Relaxed structures from a DFT study of an O vacancy near the interface of amorphous Al2O3 on amorphous InGa3Zn2O8

They can include metastable forms and reference structures, such as a clean host or a free molecule. Learned potentials proposed many of the starting structures, and made any amorphous part.

A reaction's end (Al52Ga30H2In10O157Zn20), relaxed in r2SCAN:
271
Lattice="11 0 0 0 11 0 0 0 25.3497" pbc="T T T"
Ga 8.316 3.961 0.21
O 7.879 9.394 0.239
O 0.294 9.905 0.279
In 2.486 3.882 0.444
Zn 7.558 0.343 0.714
Zn 3.606 0.67 0.682
O 5.585 7.188 0.715
Ga 9.599 9.101 0.926
Ga 5.539 5.216 0.985
Ga 3.454 7.332 1.002
O 5.818 3.191 1.21
O 3.678 5.447 1.155
O 8.918 5.499 1.155
O 1.529 7.725 1.177
In 10.968 6.198 1.254
O 8.94 2.862 1.593
O 2.994 2.278 1.684
Zn 10.879 2.876 1.672
O 3.294 10.096 1.732
O 0.345 1 1.754
Zn 1.445 9.69 1.898
O 8.986 10.56 2.147
O 6.274 0.352 2.192
O 0.767 4.454 2.323
O 9.866 7.807 2.329
Ga 6.039 2.095 2.628
O 5.993 5.511 2.815
Zn 8.294 6.416 2.776
O 3.92 7.806 2.789
O 7.241 8.002 3.09
Ga 10.296 0.381 3.16
Zn 8.665 3.694 3.269
Ga 5.61 7.289 3.357
Ga 2.819 2.003 3.463
Ga 3.847 9.853 3.455
In 7.288 10.014 3.476
O 0.385 9.832 3.598
O 4.644 2.54 3.869
Zn 4.758 4.574 3.915
O 0.936 6.712 3.858
O 7.276 2.457 3.953
Ga 10.706 8.076 3.965
O 2.867 0.337 4.14
Ga 1.252 4.803 4.073
O 10.006 1.856 4.282
O 8.707 5.248 4.313
Zn 2.777 7.131 4.328
O 5.415 9.749 4.399
O 1.749 2.941 4.582
O 3.092 5.209 4.68
O 8.655 10.677 4.942
O 2.943 8.906 5.046
Zn 1.599 10.346 5.135
Ga 8.31 1.521 5.214
O 5.155 7.216 5.181
Ga 5.484 2.448 5.569
O 5.895 4.26 5.63
O 10.031 7.998 5.64
O 0.511 4.694 5.821
Zn 10.703 2.899 5.862
Ga 4.61 8.847 5.985
O 6.648 1.14 6.114
In 7.805 4.986 6.222
Zn 4.794 5.85 6.422
O 8.755 2.86 6.507
In 2.434 3.86 6.53
Zn 10.742 6.324 6.595
O 4.04 2.432 6.737
In 9.123 9.572 6.705
O 0.542 10.291 6.69
O 4.531 10.443 6.999
O 7.087 9.162 7.214
O 0.954 2.45 7.442
Ga 6.308 10.81 7.392
O 9.19 5.731 7.498
O 1.347 7.045 7.452
O 6.309 6.008 7.657
Zn 1.502 0.575 7.766
O 3.63 5.085 7.753
O 4.21 8.043 7.8
Ga 0.855 8.733 7.761
O 8.854 0.249 8.096
Ga 4.438 1.919 8.45
In 8.04 2.217 8.49
O 10.119 8.825 8.469
O 6.122 1.17 8.701
Zn 2.878 6.698 8.712
Ga 3.856 9.784 8.683
In 6.18 7.823 8.78
O 3.144 0.737 8.896
O 2.018 9.54 8.887
Ga 5.45 4.829 8.951
O 7.128 3.996 9.089
Ga 0.372 2.736 9.21
Zn 8.775 5.129 9.266
O 9.655 3.225 9.541
O 5.491 9.708 9.629
O 0.248 0.876 9.719
O 4.502 3.294 9.664
O 1.612 3.957 9.823
Ga 9.586 10.942 9.805
Ga 9.511 7.904 9.927
O 4.858 6.297 9.968
O 7.784 7.323 9.984
Zn 1.906 0.04 10.365
O 10.06 6.226 10.391
Zn 6.298 0.244 10.566
O 8.204 1.014 10.572
O 2.096 6.927 10.614
Ga 3.082 3.347 10.821
O 9.804 9.477 10.99
In 0.746 5.391 11.199
O 3.007 9.799 11.301
O 2.451 1.747 11.501
In 9.159 2.602 11.677
Zn 7.861 6.312 11.737
Ga 4.449 6.363 11.77
Ga 2.202 8.291 11.885
O 3.534 4.673 12.04
O 5.314 1.03 12.051
O 0.004 3.529 12.068
O 8.201 4.458 12.135
O 6.093 6.898 12.415
Zn 3.671 0.17 12.509
O 10.285 1.046 12.802
Ga 1.059 1.55 12.763
Ga 9.864 9.119 12.847
O 3.503 7.476 12.968
O 8.519 7.84 12.967
O 0.641 8.342 12.991
O 0.665 5.654 13.3
Ga 6.188 1.865 13.397
O 1.961 0.052 13.473
Ga 6.757 8.242 13.535
O 8.032 2.11 13.618
O 5.99 3.676 13.67
Al 0.161 4.066 13.845
Zn 4.107 4.126 13.764
Al 7.832 4.093 13.825
O 6.586 10.039 13.769
O 1.379 2.783 14.033
Al 0.723 7.078 14.275
O 9.722 10.026 14.442
Ga 9.454 0.942 14.573
O 9.54 4.024 14.588
O 7.512 5.61 14.788
Al 3.764 7.511 14.807
O 4.217 5.709 15.003
O 5.53 1.363 15.11
O 5.785 7.62 15.085
O 3.403 9.316 15.075
Al 2.032 10.479 15.112
O 2.115 6.828 15.271
O 10.36 7.291 15.338
Al 6.498 10.848 15.305
O 3.319 3.436 15.509
Al 5.891 5.794 15.614
Al 8.797 6.499 15.72
Al 1.511 2.509 15.807
Al 2.55 5.141 15.843
O 8.087 0.378 15.91
O 10.572 1.909 15.872
O 0.844 4.301 15.855
O 2.337 0.95 16.032
Al 9.979 9.006 15.954
O 0.718 9.664 16.024
O 8.294 8.221 16.081
Al 4.829 2.705 16.155
Al 9.866 3.575 16.373
O 5.861 4.132 16.473
O 5.776 9.815 16.512
Al 6.625 8.222 16.73
Al 4.108 9.371 16.719
O 9.055 5.194 16.929
O 8.166 2.883 16.953
O 4.105 7.657 17
O 6.738 6.38 17.17
Al 7.38 4.432 17.359
Al 8.055 1.222 17.472
O 2.644 5.309 17.59
O 4.396 1.956 17.652
O 2.969 10.203 17.652
O 1.634 2.573 17.755
Al 1.213 9.637 17.753
Al 2.772 1.034 17.903
Al 2.933 6.983 18.127
O 10.264 9.139 18.084
O 10.421 3.486 18.194
O 1.474 7.969 18.22
O 6.626 0.638 18.332
Al 1.288 4.339 18.35
O 9.457 0.833 18.481
Al 0.021 1.814 18.536
O 6.931 8.553 18.457
O 0.995 0.218 18.582
O 0.225 5.738 18.646
Al 7.333 6.847 18.92
Al 9.55 5.067 18.956
Al 10.833 7.459 18.951
O 7.598 4.787 19.083
O 9.081 6.878 19.063
Al 5.222 1.585 19.205
Al 9.551 10.263 19.343
Al 6.471 10.078 19.376
O 3.481 0.963 19.661
O 3.542 6.8 19.749
O 4.819 9.366 19.666
O 6.016 2.942 20.148
O 2.013 4.216 20.055
O 6.035 6.448 20.066
O 0.571 1.904 20.248
O 8.053 10.095 20.225
Al 1.097 0.153 20.479
Al 6.231 4.724 20.54
O 5.788 0.482 20.616
Al 4.994 7.836 20.629
O 2.236 9.746 20.619
O 9.833 4.72 20.691
O 0.23 7.567 20.675
Al 3.903 10.521 20.674
Al 3.018 5.504 20.799
O 10.542 10.336 20.768
Al 1.395 3.039 21.253
Al 6.643 1.831 21.492
O 4.443 4.663 21.475
Al 0.074 5.874 21.501
Al 1.826 8.156 21.537
O 6.354 8.575 21.608
O 1.827 6.264 21.846
O 3.711 8.071 21.926
Al 7.705 9.576 21.892
O 8.308 2.385 21.98
O 7.212 4.95 22.064
Al 8.897 4.291 22.179
O 1.102 0.403 22.277
O 2.772 2.436 22.251
O 0.516 4 22.401
O 4.014 10.923 22.489
Al 10.719 10.179 22.592
Al 4.197 3.38 22.69
O 9.192 9.063 22.724
O 7.192 0.11 22.839
O 9.835 6.053 22.762
O 5.69 2.451 22.852
O 0.927 8.834 23.041
Al 2.576 0.812 23.051
Al 6.462 5.919 23.428
Al 8.526 1.381 23.457
Al 4.426 7.775 23.501
Al 5.469 10.791 23.538
H 2.709 5.577 23.58
Al 9.306 7.482 23.572
H 3.406 5.477 23.832
O 10.027 0.489 23.872
O 9.302 3.794 23.947
Al 0.069 3.971 24.066
O 7.645 7.127 24.079
O 5.484 9.139 24.16
O 4.092 3.412 24.461
O 3.019 7.965 24.619
O 2.161 0.557 24.707
Al 5.756 2.582 24.776
O 6.623 4.642 24.805
Al 1.167 8.384 24.776
O 5.193 0.844 24.923
O 7.577 1.931 24.86
O 0.929 5.165 25.02
O 10.353 7.713 24.991
O 0.555 2.601 25.079
Al 6.667 8.217 25.109
Al 0.448 0.758 25.233

A reaction's end (Al52Ga30H2In10O157Zn20), relaxed in r2SCAN:
271
Lattice="11 0 0 0 11 0 0 0 25.3497" pbc="T T T"
O 7.874 9.338 0.099
O 0.235 9.919 0.314
Ga 8.13 3.696 0.468
In 2.377 3.896 0.484
Zn 7.535 0.265 0.726
Zn 3.576 0.683 0.69
Ga 5.4 5.279 0.688
Ga 9.527 9.052 0.973
O 8.784 5.358 1.137
O 3.57 5.501 1.097
O 6.027 3.201 1.174
In 10.8 6.094 1.221
Ga 3.062 7.303 1.161
O 1.263 7.621 1.223
O 2.982 2.306 1.656
O 3.219 10.102 1.701
O 8.908 2.69 1.78
O 0.314 0.911 1.862
Zn 10.847 2.793 1.859
Zn 1.351 10.1 1.992
O 6.221 0.337 2.15
O 8.927 10.526 2.091
O 0.772 4.433 2.268
O 9.724 7.727 2.336
O 5.883 5.629 2.521
Ga 6.048 2.077 2.62
Zn 8.121 6.387 2.719
O 3.857 7.822 2.743
O 7.048 8.055 2.709
Ga 10.13 0.328 3.297
Zn 8.7 3.64 3.436
Ga 5.532 7.321 3.354
Ga 3.79 9.851 3.431
Ga 2.817 2.025 3.46
In 7.229 9.988 3.455
O 0.286 9.8 3.638
O 4.632 2.561 3.799
Zn 4.782 4.614 3.784
O 0.914 6.7 3.858
Ga 10.645 8.019 3.938
O 7.209 2.447 4.002
O 2.774 0.327 4.068
Ga 1.256 4.806 4.053
O 9.954 1.934 4.307
O 8.601 5.311 4.274
Zn 2.714 7.143 4.43
O 5.372 9.723 4.351
O 1.739 2.97 4.545
O 3.107 5.237 4.599
O 8.699 10.705 4.82
O 2.946 8.922 5.038
Zn 1.557 10.326 5.146
O 5.193 7.225 5.162
Ga 8.271 1.528 5.274
Ga 5.514 2.493 5.516
O 5.873 4.327 5.498
O 9.953 7.971 5.613
O 0.493 4.716 5.796
Zn 10.637 2.954 5.937
Ga 4.63 8.867 5.99
O 6.615 1.112 6.094
In 7.776 5.064 6.224
Zn 4.777 5.824 6.378
O 8.682 2.922 6.52
In 2.419 3.864 6.526
Zn 10.732 6.342 6.586
O 4.061 2.466 6.686
In 9.107 9.574 6.673
O 0.508 10.293 6.706
O 4.531 10.47 6.984
O 7.053 9.149 7.137
O 0.927 2.479 7.434
O 1.322 7.082 7.444
Ga 6.318 10.816 7.429
O 9.185 5.768 7.514
O 6.293 5.993 7.632
Zn 1.477 0.609 7.743
O 3.613 5.112 7.731
O 4.212 8.056 7.768
Ga 0.83 8.76 7.806
O 8.776 0.261 8.043
Ga 4.419 1.933 8.406
In 8.007 2.256 8.511
O 10.088 8.912 8.522
O 6.104 1.203 8.704
Zn 2.875 6.725 8.676
Ga 3.85 9.804 8.656
In 6.185 7.828 8.751
O 3.119 0.756 8.873
O 2.027 9.524 8.922
Ga 5.445 4.838 8.955
Ga 0.364 2.748 9.216
O 7.121 4.035 9.19
Zn 8.78 5.136 9.265
O 9.646 3.241 9.542
O 4.487 3.306 9.633
O 5.502 9.732 9.58
O 0.233 0.876 9.698
Ga 9.583 10.9 9.736
O 1.618 3.978 9.806
O 4.861 6.327 9.952
O 7.758 7.358 10.012
Ga 9.486 7.929 9.956
Zn 1.891 0.049 10.352
O 10.023 6.246 10.438
Zn 6.308 0.25 10.55
O 8.216 0.989 10.557
O 2.095 6.961 10.593
Ga 3.087 3.37 10.803
O 9.809 9.485 11.031
In 0.759 5.431 11.143
O 3.009 9.835 11.32
O 2.466 1.782 11.526
In 9.147 2.57 11.648
Zn 7.9 6.285 11.73
Ga 4.489 6.364 11.75
Ga 2.216 8.312 11.865
O 0.02 3.512 11.981
O 3.563 4.686 12.038
O 5.352 1.043 12.059
O 8.264 4.444 12.195
O 6.128 6.856 12.448
Zn 3.688 0.222 12.476
Ga 1.094 1.599 12.799
O 10.318 1.103 12.868
O 3.53 7.477 12.94
Ga 9.89 9.102 12.864
O 8.564 7.797 13.023
O 0.688 8.352 13.028
O 0.649 5.655 13.289
Ga 6.213 1.869 13.409
O 2.002 0.11 13.497
Ga 6.798 8.22 13.536
O 8.055 2.118 13.67
O 6.009 3.675 13.719
Al 0.087 4.062 13.675
Zn 4.123 4.135 13.758
O 6.625 10.013 13.781
Al 7.86 4.066 13.864
O 1.318 2.875 14.096
Al 0.761 7.066 14.283
O 9.749 10.022 14.462
Ga 9.495 0.943 14.602
O 9.607 4.034 14.631
Al 3.792 7.49 14.74
O 7.55 5.577 14.838
O 4.252 5.706 15.026
O 5.564 1.347 15.127
O 5.806 7.605 15.099
O 3.422 9.278 15.088
Al 2.072 10.483 15.102
O 2.16 6.802 15.277
Al 6.541 10.837 15.303
O 10.412 7.289 15.369
O 3.35 3.433 15.523
Al 5.921 5.78 15.632
Al 8.846 6.497 15.712
O 8.122 0.371 15.93
Al 1.546 2.524 15.851
Al 2.631 5.151 15.923
O 2.374 0.948 16.042
O 10.618 1.898 15.95
Al 10.01 9.003 15.961
O 0.765 9.666 16.017
O 8.319 8.199 16.098
Al 4.867 2.697 16.152
O 0.951 4.295 16.183
Al 9.937 3.575 16.402
O 5.886 4.123 16.502
O 5.821 9.816 16.524
Al 6.633 8.196 16.733
Al 4.156 9.353 16.704
O 8.207 2.89 16.965
O 9.108 5.204 16.952
O 4.232 7.678 17.131
O 6.77 6.358 17.204
Al 7.417 4.441 17.355
Al 8.089 1.226 17.475
O 4.434 1.959 17.662
O 2.787 5.334 17.68
Al 1.296 9.637 17.72
O 3.057 10.208 17.67
O 1.688 2.521 17.815
Al 2.82 1.03 17.905
O 10.292 9.125 18.054
O 10.448 3.473 18.225
Al 1.308 4.347 18.236
Al 3.038 7.01 18.224
O 1.56 7.986 18.207
O 6.656 0.641 18.353
O 9.479 0.81 18.494
Al 0.063 1.787 18.512
O 6.953 8.543 18.46
O 1.043 0.171 18.585
O 0.278 5.782 18.574
Al 9.619 5.094 18.876
Al 7.372 6.849 18.937
Al 10.896 7.494 18.871
O 7.667 4.784 19.085
O 9.132 6.893 19.099
Al 5.25 1.595 19.205
Al 6.487 10.066 19.332
Al 9.565 10.233 19.335
O 3.514 0.956 19.68
O 3.524 6.857 19.913
O 4.912 9.314 19.857
O 1.956 4.203 20.093
O 6.104 6.436 20.137
O 0.575 1.846 20.233
O 6.061 2.947 20.154
O 8.045 10.052 20.227
Al 1.147 0.109 20.456
Al 6.384 4.712 20.543
O 5.799 0.491 20.636
O 10.016 4.73 20.597
O 0.323 7.657 20.6
O 2.324 9.705 20.694
O 10.579 10.309 20.739
Al 3.954 10.549 20.714
Al 2.991 5.457 20.838
Al 5.047 7.779 20.825
Al 1.282 3.025 21.264
Al 10.999 6.073 21.366
Al 6.646 1.832 21.485
O 4.47 4.715 21.539
Al 1.887 8.129 21.593
O 6.407 8.432 21.835
O 8.401 2.158 21.941
Al 9.231 3.81 21.911
O 7.553 4.687 21.923
O 1.739 6.165 21.891
Al 7.678 9.552 21.883
O 3.766 7.927 22.194
O 1.134 0.381 22.253
O 2.688 2.564 22.347
O 3.982 0.004 22.521
O 0.025 3.47 22.452
Al 10.754 10.191 22.555
Al 4.2 3.437 22.722
O 9.883 6.182 22.697
O 9.198 9.14 22.677
O 5.686 2.45 22.845
O 7.148 0.067 22.852
Al 2.53 0.894 23.083
O 0.872 8.79 23.067
Al 8.498 1.177 23.455
Al 9.415 7.612 23.505
Al 7.791 5.33 23.552
H 2.936 5.944 23.574
Al 5.436 10.901 23.551
O 10.04 0.422 23.845
H 3.55 5.721 23.936
Al 4.256 8.001 23.88
O 9.08 4.081 23.982
O 7.788 7.035 23.985
Al 10.866 3.905 24.138
O 5.453 9.28 24.201
O 4.133 3.565 24.498
O 2.071 0.698 24.734
O 6.645 4.541 24.698
O 7.635 1.88 24.84
Al 5.771 2.635 24.753
O 2.835 8.187 24.837
Al 6.716 8.175 24.832
O 5.142 0.946 24.922
O 0.867 5.097 24.917
Al 1.019 8.437 24.877
O 10.28 7.725 25.014
O 5.346 7.016 25.088
O 0.211 2.56 25.195
Al 0.34 0.755 25.268

A reaction's end (Al52Ga30H2In10O157Zn20), relaxed in r2SCAN:
271
Lattice="11 0 0 0 11 0 0 0 25.3497" pbc="T T T"
O 7.839 9.365 0.221
Ga 8.287 3.911 0.266
O 0.266 9.914 0.345
In 2.478 3.894 0.446
O 5.541 7.099 0.523
Zn 7.498 0.299 0.72
Zn 3.575 0.655 0.671
Ga 5.488 5.201 0.933
Ga 3.385 7.298 0.966
Ga 9.553 9.089 0.958
O 5.82 3.176 1.183
O 8.882 5.475 1.176
In 10.923 6.167 1.213
O 1.473 7.654 1.195
O 3.639 5.422 1.277
O 2.979 2.279 1.674
O 8.899 2.833 1.653
O 0.328 0.992 1.82
Zn 10.849 2.86 1.756
O 3.236 10.174 1.822
Zn 1.432 9.633 1.944
O 6.234 0.347 2.204
O 8.949 10.546 2.15
O 0.72 4.472 2.333
O 9.831 7.787 2.344
Ga 6.023 2.098 2.622
O 3.923 7.822 2.731
O 5.989 5.523 2.765
Zn 8.252 6.419 2.779
O 7.183 8.02 3.004
Ga 10.256 0.356 3.195
Zn 8.623 3.718 3.3
Ga 5.578 7.284 3.35
Ga 2.793 2.004 3.454
Ga 3.839 9.914 3.507
In 7.26 10.011 3.488
O 0.353 9.809 3.623
O 4.624 2.557 3.846
Zn 4.729 4.587 3.857
O 0.926 6.724 3.907
O 7.241 2.458 3.967
Ga 10.67 8.054 3.98
Ga 1.239 4.822 4.077
O 2.868 0.383 4.236
O 9.988 1.853 4.303
O 8.676 5.274 4.331
Zn 2.778 7.148 4.271
O 5.409 9.763 4.433
O 1.733 2.966 4.564
O 3.088 5.227 4.673
O 8.648 10.68 4.929
O 2.937 8.912 5.031
Zn 1.574 10.34 5.142
Ga 8.295 1.528 5.223
O 5.142 7.223 5.17
Ga 5.485 2.469 5.541
O 5.882 4.282 5.595
O 9.982 7.988 5.65
O 0.501 4.696 5.832
Zn 10.686 2.908 5.87
Ga 4.59 8.841 5.999
O 6.631 1.145 6.109
In 7.782 5.002 6.243
Zn 4.771 5.837 6.393
O 8.735 2.872 6.512
In 2.427 3.856 6.519
Zn 10.728 6.324 6.599
O 4.048 2.449 6.725
In 9.115 9.583 6.708
O 0.512 10.285 6.694
O 4.513 10.443 7.006
O 7.077 9.172 7.213
O 0.949 2.445 7.438
Ga 6.29 10.816 7.382
O 9.178 5.741 7.511
O 1.323 7.05 7.468
O 6.285 6.02 7.641
O 3.617 5.089 7.746
Zn 1.496 0.568 7.764
O 4.193 8.048 7.805
Ga 0.835 8.736 7.776
O 8.855 0.262 8.089
Ga 4.436 1.927 8.438
In 8.034 2.221 8.495
O 10.102 8.846 8.489
O 6.118 1.172 8.698
Zn 2.866 6.696 8.706
Ga 3.848 9.791 8.695
In 6.171 7.828 8.777
O 3.141 0.75 8.893
Ga 5.436 4.837 8.937
O 2.004 9.564 8.877
O 7.119 4.008 9.067
Ga 0.37 2.739 9.205
Zn 8.773 5.127 9.274
O 9.654 3.23 9.543
O 5.486 9.709 9.632
O 0.244 0.882 9.722
O 4.499 3.301 9.653
O 1.608 3.963 9.82
Ga 9.588 10.937 9.796
Ga 9.496 7.911 9.938
O 4.855 6.303 9.964
O 7.769 7.334 9.989
Zn 1.905 0.053 10.364
O 10.04 6.232 10.411
Zn 6.306 0.244 10.558
O 8.21 1.015 10.568
O 2.076 6.934 10.601
Ga 3.082 3.355 10.813
O 9.799 9.482 11
In 0.737 5.396 11.196
O 3.013 9.798 11.28
O 2.461 1.751 11.492
In 9.175 2.596 11.68
Zn 7.878 6.306 11.738
Ga 4.469 6.358 11.768
Ga 2.208 8.292 11.872
O 5.329 1.032 12.045
O 3.547 4.674 12.037
O 0.015 3.533 12.072
O 8.209 4.45 12.132
O 6.109 6.887 12.422
Zn 3.689 0.168 12.486
O 10.304 1.046 12.809
Ga 1.076 1.548 12.761
Ga 9.876 9.12 12.853
O 3.515 7.478 12.952
O 8.537 7.831 12.976
O 0.656 8.348 12.992
O 0.675 5.663 13.297
Ga 6.202 1.862 13.394
O 1.99 0.05 13.46
Ga 6.774 8.237 13.536
O 8.047 2.107 13.617
O 6.003 3.672 13.673
Zn 4.119 4.122 13.76
Al 7.846 4.088 13.824
O 6.602 10.034 13.762
Al 0.188 4.071 13.85
O 1.407 2.784 14.022
Al 0.743 7.085 14.277
O 9.729 10.027 14.447
Ga 9.47 0.943 14.578
O 9.558 4.017 14.583
O 7.529 5.605 14.79
Al 3.784 7.508 14.787
O 4.233 5.709 14.998
O 5.545 1.357 15.107
O 5.8 7.616 15.086
O 3.434 9.307 15.075
Al 2.07 10.482 15.098
O 2.138 6.833 15.269
O 10.381 7.297 15.343
Al 6.515 10.842 15.299
O 3.341 3.439 15.511
Al 5.906 5.795 15.613
Al 8.816 6.505 15.709
Al 1.549 2.518 15.796
O 0.869 4.309 15.827
O 8.098 0.384 15.908
O 10.6 1.91 15.878
Al 2.571 5.148 15.85
O 2.368 0.955 16.018
Al 9.999 9.013 15.959
O 0.75 9.668 15.996
O 8.308 8.219 16.081
Al 4.851 2.703 16.151
Al 9.885 3.572 16.363
O 5.879 4.132 16.469
O 5.804 9.808 16.509
Al 6.643 8.216 16.739
Al 4.14 9.358 16.72
O 9.08 5.198 16.92
O 8.184 2.884 16.954
O 4.145 7.65 17.027
O 6.758 6.372 17.174
Al 7.399 4.437 17.346
Al 8.053 1.218 17.474
O 2.671 5.301 17.603
O 3.008 10.215 17.636
O 4.426 1.96 17.653
O 1.666 2.58 17.741
Al 1.261 9.647 17.715
Al 2.804 1.042 17.891
O 10.28 9.147 18.035
Al 2.966 6.977 18.147
O 10.456 3.498 18.175
O 1.513 7.983 18.182
O 6.639 0.617 18.351
O 9.479 0.837 18.449
Al 1.31 4.337 18.372
O 1.021 0.211 18.548
Al 0.045 1.809 18.485
O 6.938 8.54 18.47
O 0.259 5.768 18.598
Al 9.586 5.089 18.9
Al 7.351 6.843 18.932
Al 10.861 7.49 18.873
O 9.109 6.896 19.041
O 7.639 4.787 19.069
Al 5.251 1.569 19.204
Al 9.574 10.275 19.314
Al 6.472 10.034 19.428
O 3.496 0.968 19.657
O 4.795 9.342 19.673
O 3.536 6.783 19.788
O 6.064 2.92 20.15
O 1.972 4.204 20.104
O 6.068 6.423 20.099
O 0.577 1.885 20.196
O 8.087 10.132 20.211
Al 1.116 0.15 20.447
Al 6.324 4.694 20.53
O 5.788 0.466 20.635
O 9.93 4.768 20.625
O 0.274 7.652 20.597
O 2.255 9.745 20.624
Al 4.996 7.813 20.667
O 10.565 10.335 20.738
Al 3.912 10.528 20.67
Al 3.007 5.482 20.844
Al 1.304 3.011 21.276
Al 0.023 6.043 21.384
Al 6.658 1.815 21.506
O 4.457 4.659 21.489
Al 1.842 8.169 21.54
O 6.389 8.625 21.498
O 1.762 6.213 21.859
Al 7.731 9.587 21.865
O 8.372 2.267 21.993
O 7.43 4.797 21.981
O 3.696 8.025 21.978
Al 9.158 4.067 22.126
O 1.106 0.417 22.246
O 2.714 2.496 22.3
O 0.146 3.63 22.426
O 3.989 10.934 22.489
Al 10.735 10.201 22.566
Al 4.191 3.397 22.698
O 9.935 6.11 22.74
O 9.209 9.083 22.699
O 7.17 0.059 22.866
O 5.692 2.46 22.852
H 5.538 6.507 22.962
O 0.896 8.83 23.039
Al 2.554 0.836 23.058
Al 6.857 5.718 23.375
Al 8.508 1.276 23.484
Al 9.382 7.516 23.546
Al 5.433 10.697 23.528
Al 4.159 7.73 23.652
O 10.038 0.452 23.892
O 9.245 3.871 24.02
Al 0.014 3.915 24.127
H 3.742 6.218 24.115
O 7.731 7.099 24.051
O 5.466 9.009 24.062
O 4.091 3.444 24.466
O 2.12 0.584 24.709
Al 5.745 2.539 24.759
O 6.634 4.599 24.78
O 2.941 8.397 24.785
Al 1.114 8.469 24.818
O 5.172 0.79 24.9
O 7.569 1.882 24.869
O 0.945 5.135 24.97
O 10.335 7.743 25.016
Al 6.675 8.162 25.036
O 0.488 2.585 25.17
Al 0.425 0.755 25.293
